Relaxed structures from a DFT study of an adlayer of CN on Al/Rh-terminated RhAl(110)

They can include metastable forms and reference structures, such as a clean host or a free molecule. Learned potentials proposed many of the starting structures, and made any amorphous part.

A slab (Al32C13N13Rh32), relaxed in rev-vdW-DF2 with the first 32 atoms held:
90
Lattice="10.3569 0 0 -3.4523 9.7646 0 0 0 25" pbc="T T F"
Rh 0.863 1.221 6
Al 3.452 1.221 6
Rh 6.042 1.221 6
Al 8.631 1.221 6
Al 0 3.662 6
Rh 2.589 3.662 6
Al 5.178 3.662 6
Rh 7.768 3.662 6
Rh -0.863 6.103 6
Al 1.726 6.103 6
Rh 4.315 6.103 6
Al 6.905 6.103 6
Al -1.726 8.544 6
Rh 0.863 8.544 6
Al 3.452 8.544 6
Rh 6.042 8.544 6
Al 0 0 8.114
Rh 2.589 0 8.114
Al 5.178 0 8.114
Rh 7.768 0 8.114
Rh -0.863 2.441 8.114
Al 1.726 2.441 8.114
Rh 4.315 2.441 8.114
Al 6.905 2.441 8.114
Al -1.726 4.882 8.114
Rh 0.863 4.882 8.114
Al 3.452 4.882 8.114
Rh 6.042 4.882 8.114
Rh -2.589 7.324 8.114
Al 0 7.324 8.114
Rh 2.589 7.324 8.114
Al 5.179 7.324 8.114
Rh 7.785 3.654 10.137
Rh 0.884 1.223 10.181
Al 3.455 1.225 10.223
Rh 6.037 1.197 10.223
Al 8.589 1.239 10.229
Al 5.201 3.607 10.233
Al -0.003 3.674 10.171
Rh -0.848 6.118 10.246
Al 1.743 6.104 10.219
Al 6.91 6.104 10.174
Al 3.47 8.526 10.225
Al -1.726 8.552 10.216
Rh 6.018 8.569 10.245
Rh 2.58 3.674 10.266
Rh 4.317 6.105 10.275
Rh 0.831 8.546 10.277
Rh -0.815 2.455 12.218
Rh 6.028 4.853 12.196
Al 0.059 0.049 12.283
Al 8.497 4.726 12.315
Rh 0.797 4.885 12.327
Rh 7.725 7.236 12.303
Rh 2.568 7.288 12.335
Al 1.909 9.72 12.255
Rh 7.841 0.018 12.436
Rh 2.543 0.088 12.377
Rh 4.329 2.435 12.411
Al 1.677 2.49 12.412
Al 0.039 7.296 12.424
Al 3.433 4.719 12.516
Al 5.251 7.336 12.518
C 4.269 0.74 13.74
C -0.473 5.38 13.834
C -1.276 8.163 13.767
C 6.63 4.207 13.911
C 3.841 6.062 13.889
C 5.71 9.444 13.928
C 1.731 1.043 13.98
C 7.02 0.624 14.1
C -0.832 2.517 14.137
C 1.654 4.336 14.052
C 6.89 6.853 14.083
C 1.574 7.584 14.059
C 4.209 3.149 14.269
N 4.198 7.132 14.281
N 4.327 0.43 14.881
N -1.026 5.38 14.873
N -1.279 8.259 14.944
N 6.914 3.909 15.019
N 6.226 9.411 14.984
N 1.592 1.444 15.074
N 6.904 0.935 15.243
N 1.787 4.311 15.217
N 6.636 6.665 15.21
N 1.441 7.492 15.219
N 9.46 2.529 15.331
N 4.303 3.34 15.418
Al 7.705 2.481 15.694

A slab (Al32C13N13Rh32), relaxed in rev-vdW-DF2 with the first 32 atoms held:
90
Lattice="10.3569 0 0 -3.4523 9.7646 0 0 0 25" pbc="T T F"
Rh 0.863 1.221 6
Al 3.452 1.221 6
Rh 6.042 1.221 6
Al 8.631 1.221 6
Al 0 3.662 6
Rh 2.589 3.662 6
Al 5.178 3.662 6
Rh 7.768 3.662 6
Rh -0.863 6.103 6
Al 1.726 6.103 6
Rh 4.315 6.103 6
Al 6.905 6.103 6
Al -1.726 8.544 6
Rh 0.863 8.544 6
Al 3.452 8.544 6
Rh 6.042 8.544 6
Al 0 0 8.114
Rh 2.589 0 8.114
Al 5.178 0 8.114
Rh 7.768 0 8.114
Rh -0.863 2.441 8.114
Al 1.726 2.441 8.114
Rh 4.315 2.441 8.114
Al 6.905 2.441 8.114
Al -1.726 4.882 8.114
Rh 0.863 4.882 8.114
Al 3.452 4.882 8.114
Rh 6.042 4.882 8.114
Rh -2.589 7.324 8.114
Al 0 7.324 8.114
Rh 2.589 7.324 8.114
Al 5.179 7.324 8.114
Rh 0.896 1.204 10.22
Al 3.442 1.207 10.178
Rh 6.068 1.198 10.211
Al 8.634 1.23 10.178
Al 0.009 3.682 10.184
Rh 2.561 3.684 10.227
Al 5.177 3.663 10.191
Rh 7.733 3.686 10.222
Rh -0.842 6.088 10.226
Al 1.747 6.125 10.228
Al 6.892 6.093 10.19
Al -1.737 8.538 10.189
Al 3.449 8.531 10.228
Rh 6.004 8.571 10.232
Rh 4.345 6.097 10.28
Rh 0.839 8.553 10.255
Rh 4.291 2.388 12.175
Rh -0.833 2.486 12.168
Rh 7.727 7.28 12.19
Rh 7.786 0.069 12.314
Rh 0.863 4.904 12.334
Rh 2.553 7.36 12.286
Rh -0.872 9.728 12.321
Al 0.037 0.029 12.415
Al 6.903 2.417 12.449
Al 3.435 4.803 12.42
Rh 6.001 4.847 12.354
Al 5.148 0.025 12.466
Al 8.602 4.862 12.516
Al -0.044 7.293 12.457
Al 1.716 2.44 12.566
Al 5.289 7.352 12.634
C 6.658 0.513 13.931
C 1.614 0.726 13.92
C 7.042 4.044 13.901
C 1.866 4.192 13.933
C -0.195 5.606 13.918
N 3.906 7.358 13.949
C 0.045 8.917 13.926
C 5.499 9.452 13.925
C 4.905 5.104 14.021
C 4.256 2.236 14.139
C -0.765 2.577 14.133
C 7.457 7.146 14.146
C 2.869 7.358 14.57
N 7.176 3.572 14.978
N -0.547 5.764 15.034
N 0.277 8.648 15.048
N 5.832 9.35 15.05
N 6.318 0.464 15.059
N 1.424 1 15.051
N 2.064 3.917 15.063
N 4.604 5.142 15.155
N 4.217 2.15 15.306
N -0.718 2.652 15.3
N 7.276 6.998 15.294
C 2.325 7.123 15.815
N 1.92 6.812 16.866

A slab (Al32C14N14Rh32), relaxed in rev-vdW-DF2 with the first 32 atoms held:
92
Lattice="10.3569 0 0 -3.4523 9.7646 0 0 0 25" pbc="T T F"
Rh 0.863 1.221 6
Al 3.452 1.221 6
Rh 6.042 1.221 6
Al 8.631 1.221 6
Al 0 3.662 6
Rh 2.589 3.662 6
Al 5.178 3.662 6
Rh 7.768 3.662 6
Rh -0.863 6.103 6
Al 1.726 6.103 6
Rh 4.315 6.103 6
Al 6.905 6.103 6
Al -1.726 8.544 6
Rh 0.863 8.544 6
Al 3.452 8.544 6
Rh 6.042 8.544 6
Al 0 0 8.114
Rh 2.589 0 8.114
Al 5.178 0 8.114
Rh 7.768 0 8.114
Rh -0.863 2.441 8.114
Al 1.726 2.441 8.114
Rh 4.315 2.441 8.114
Al 6.905 2.441 8.114
Al -1.726 4.882 8.114
Rh 0.863 4.882 8.114
Al 3.452 4.882 8.114
Rh 6.042 4.882 8.114
Rh -2.589 7.324 8.114
Al 0 7.324 8.114
Rh 2.589 7.324 8.114
Al 5.179 7.324 8.114
Rh 0.902 1.196 10.209
Al 3.46 1.21 10.158
Rh 6.08 1.196 10.209
Al 8.638 1.21 10.158
Al -0.006 3.671 10.158
Rh 2.552 3.685 10.209
Al 5.173 3.671 10.158
Rh 7.731 3.685 10.209
Al 1.73 6.119 10.216
Al 6.908 6.119 10.216
Al -1.729 8.527 10.216
Al 3.449 8.527 10.216
Rh -0.86 6.112 10.285
Rh 4.319 6.112 10.285
Rh 0.861 8.533 10.285
Rh 6.039 8.533 10.285
Rh -0.862 2.44 12.137
Rh 4.317 2.44 12.137
Rh 2.654 0.041 12.281
Rh 7.832 0.041 12.281
Rh 0.8 4.839 12.283
Rh 5.978 4.839 12.283
Al 0.122 0.088 12.427
Al 5.3 0.088 12.427
Al 3.333 4.793 12.427
Al 8.512 4.793 12.427
Rh -2.588 7.323 12.412
Rh 2.591 7.323 12.412
Al 1.728 2.44 12.491
Al 6.907 2.44 12.491
Al 0 7.322 12.585
Al 5.179 7.322 12.586
C 0.401 9.5 13.848
C 5.58 9.499 13.848
C 1.721 0.815 13.902
C 6.9 0.815 13.901
C 1.732 4.063 13.903
C 6.91 4.063 13.903
C -0.4 5.138 13.852
C 4.778 5.139 13.852
C -0.861 2.438 14.118
C 4.318 2.438 14.117
C 1.521 6.991 14.095
C 6.701 6.991 14.096
C -1.522 7.65 14.098
C 3.656 7.65 14.098
N -1.047 5.167 14.834
N 4.132 5.167 14.834
N 1.048 9.473 14.83
N 6.226 9.473 14.83
N 1.578 1.122 15.03
N 6.757 1.122 15.03
N 1.878 3.751 15.03
N 7.056 3.751 15.03
N 1.281 6.703 15.207
N 6.459 6.703 15.208
N -1.278 7.939 15.209
N 3.899 7.939 15.21
N -0.861 2.436 15.287
N 4.318 2.436 15.287

A slab (Al32C14N14Rh32), relaxed in rev-vdW-DF2 with the first 32 atoms held:
92
Lattice="10.3569 0 0 -3.4523 9.7646 0 0 0 25" pbc="T T F"
Rh 0.863 1.221 6
Al 3.452 1.221 6
Rh 6.042 1.221 6
Al 8.631 1.221 6
Al 0 3.662 6
Rh 2.589 3.662 6
Al 5.178 3.662 6
Rh 7.768 3.662 6
Rh -0.863 6.103 6
Al 1.726 6.103 6
Rh 4.315 6.103 6
Al 6.905 6.103 6
Al -1.726 8.544 6
Rh 0.863 8.544 6
Al 3.452 8.544 6
Rh 6.042 8.544 6
Al 0 0 8.114
Rh 2.589 0 8.114
Al 5.178 0 8.114
Rh 7.768 0 8.114
Rh -0.863 2.441 8.114
Al 1.726 2.441 8.114
Rh 4.315 2.441 8.114
Al 6.905 2.441 8.114
Al -1.726 4.882 8.114
Rh 0.863 4.882 8.114
Al 3.452 4.882 8.114
Rh 6.042 4.882 8.114
Rh -2.589 7.324 8.114
Al 0 7.324 8.114
Rh 2.589 7.324 8.114
Al 5.179 7.324 8.114
Al 3.431 1.201 10.203
Rh 6.061 1.197 10.228
Al 8.636 1.213 10.163
Al 0.018 3.685 10.172
Rh 2.563 3.658 10.178
Al 5.165 3.65 10.161
Rh 7.735 3.677 10.201
Al 1.741 6.126 10.182
Al 6.905 6.109 10.243
Al -1.748 8.544 10.246
Al 3.468 8.546 10.194
Rh 0.908 1.188 10.252
Rh -0.889 6.12 10.27
Rh 4.34 6.093 10.255
Rh 6.074 8.513 10.345
Rh 0.817 8.575 10.254
Rh -0.832 2.465 12.149
Rh 4.253 2.434 12.163
Al -0.105 7.412 12.249
Rh 7.835 0.065 12.287
Al 3.341 4.83 12.334
Rh 5.993 4.798 12.27
Rh 0.883 4.937 12.277
Rh 2.609 7.464 12.273
Al 0.091 0.067 12.371
Al 8.664 4.7 12.405
Al 5.254 0.088 12.5
Al 6.893 2.449 12.457
Rh 2.633 0.068 12.671
Al 1.696 2.548 12.654
Rh 7.718 7.086 12.654
Al 5.09 7.332 12.65
C 1.108 6.627 13.632
C 4.772 5.221 13.756
C 6.869 0.861 13.883
C 5.591 9.574 13.865
C 6.71 3.958 13.97
C -1.645 8.401 14.023
C 4.185 2.536 14.144
C 9.367 2.636 14.112
C 1.39 4.155 14.056
C -1.738 5.892 14.053
C 3.404 7.752 14.088
C 1.762 1.133 14.174
C 0.56 9.599 14.153
C 6.467 7.033 14.274
N 3.865 5.256 14.511
N 0.895 6.801 14.787
N 6.153 9.6 14.899
N 6.67 1.161 15.004
N -1.297 5.41 15.029
N 6.792 3.806 15.131
N 1.573 4.005 15.204
N 3.611 7.968 15.221
N -1.631 8.324 15.201
N 1.059 9.411 15.197
N 1.432 1.366 15.277
N 4.172 2.612 15.31
N 9.265 2.624 15.276
N 6.186 6.796 15.389

A slab (Al32C16N16Rh32), relaxed in rev-vdW-DF2 with the first 32 atoms held:
96
Lattice="10.3569 0 0 -3.4523 9.7646 0 0 0 25" pbc="T T F"
Rh 0.863 1.221 6
Al 3.452 1.221 6
Rh 6.042 1.221 6
Al 8.631 1.221 6
Al 0 3.662 6
Rh 2.589 3.662 6
Al 5.178 3.662 6
Rh 7.768 3.662 6
Rh -0.863 6.103 6
Al 1.726 6.103 6
Rh 4.315 6.103 6
Al 6.905 6.103 6
Al -1.726 8.544 6
Rh 0.863 8.544 6
Al 3.452 8.544 6
Rh 6.042 8.544 6
Al 0 0 8.114
Rh 2.589 0 8.114
Al 5.178 0 8.114
Rh 7.768 0 8.114
Rh -0.863 2.441 8.114
Al 1.726 2.441 8.114
Rh 4.315 2.441 8.114
Al 6.905 2.441 8.114
Al -1.726 4.882 8.114
Rh 0.863 4.882 8.114
Al 3.452 4.882 8.114
Rh 6.042 4.882 8.114
Rh -2.589 7.324 8.114
Al 0 7.324 8.114
Rh 2.589 7.324 8.114
Al 5.179 7.324 8.114
Al 3.452 1.22 10.179
Al 8.631 1.22 10.179
Al 0 3.662 10.179
Al 5.179 3.662 10.179
Al 1.726 6.103 10.179
Al 6.905 6.103 10.179
Al -1.726 8.544 10.179
Al 3.453 8.544 10.179
Rh 0.863 1.22 10.255
Rh 6.042 1.22 10.255
Rh 2.589 3.662 10.255
Rh 7.768 3.662 10.255
Rh -0.863 6.103 10.255
Rh 4.316 6.103 10.255
Rh 0.863 8.544 10.255
Rh 6.042 8.544 10.255
Rh 2.589 0 12.279
Rh 7.768 0 12.279
Rh -0.863 2.441 12.279
Rh 4.316 2.441 12.279
Rh 0.863 4.882 12.279
Rh 6.042 4.882 12.279
Rh -2.589 7.323 12.279
Rh 2.59 7.323 12.279
Al 0 -0.001 12.437
Al 5.179 -0.001 12.437
Al 1.726 2.441 12.437
Al 6.905 2.44 12.437
Al -1.726 4.882 12.437
Al 3.453 4.882 12.437
Al 0 7.323 12.437
Al 5.179 7.323 12.437
C 2.115 1.024 13.945
C 7.293 1.024 13.945
C -0.386 1.416 13.944
C 4.792 1.416 13.944
C 3.841 3.465 13.945
C 9.019 3.465 13.945
C 1.34 3.857 13.944
C 6.518 3.857 13.944
C 0.388 5.906 13.945
C 5.567 5.906 13.945
C -2.112 6.299 13.943
C 3.066 6.298 13.944
C 2.115 8.347 13.945
C 7.293 8.347 13.944
C -0.387 8.74 13.944
C 4.792 8.74 13.944
N 4.729 1.167 15.086
N 9.907 1.167 15.086
N 2.179 1.273 15.088
N 7.357 1.273 15.088
N 1.276 3.608 15.086
N 6.455 3.608 15.086
N -1.274 3.714 15.088
N 3.905 3.714 15.088
N 3.002 6.049 15.086
N 8.181 6.049 15.086
N 0.453 6.155 15.088
N 5.631 6.155 15.088
N -0.45 8.49 15.086
N 4.729 8.49 15.086
N -3 8.596 15.087
N 2.178 8.596 15.088
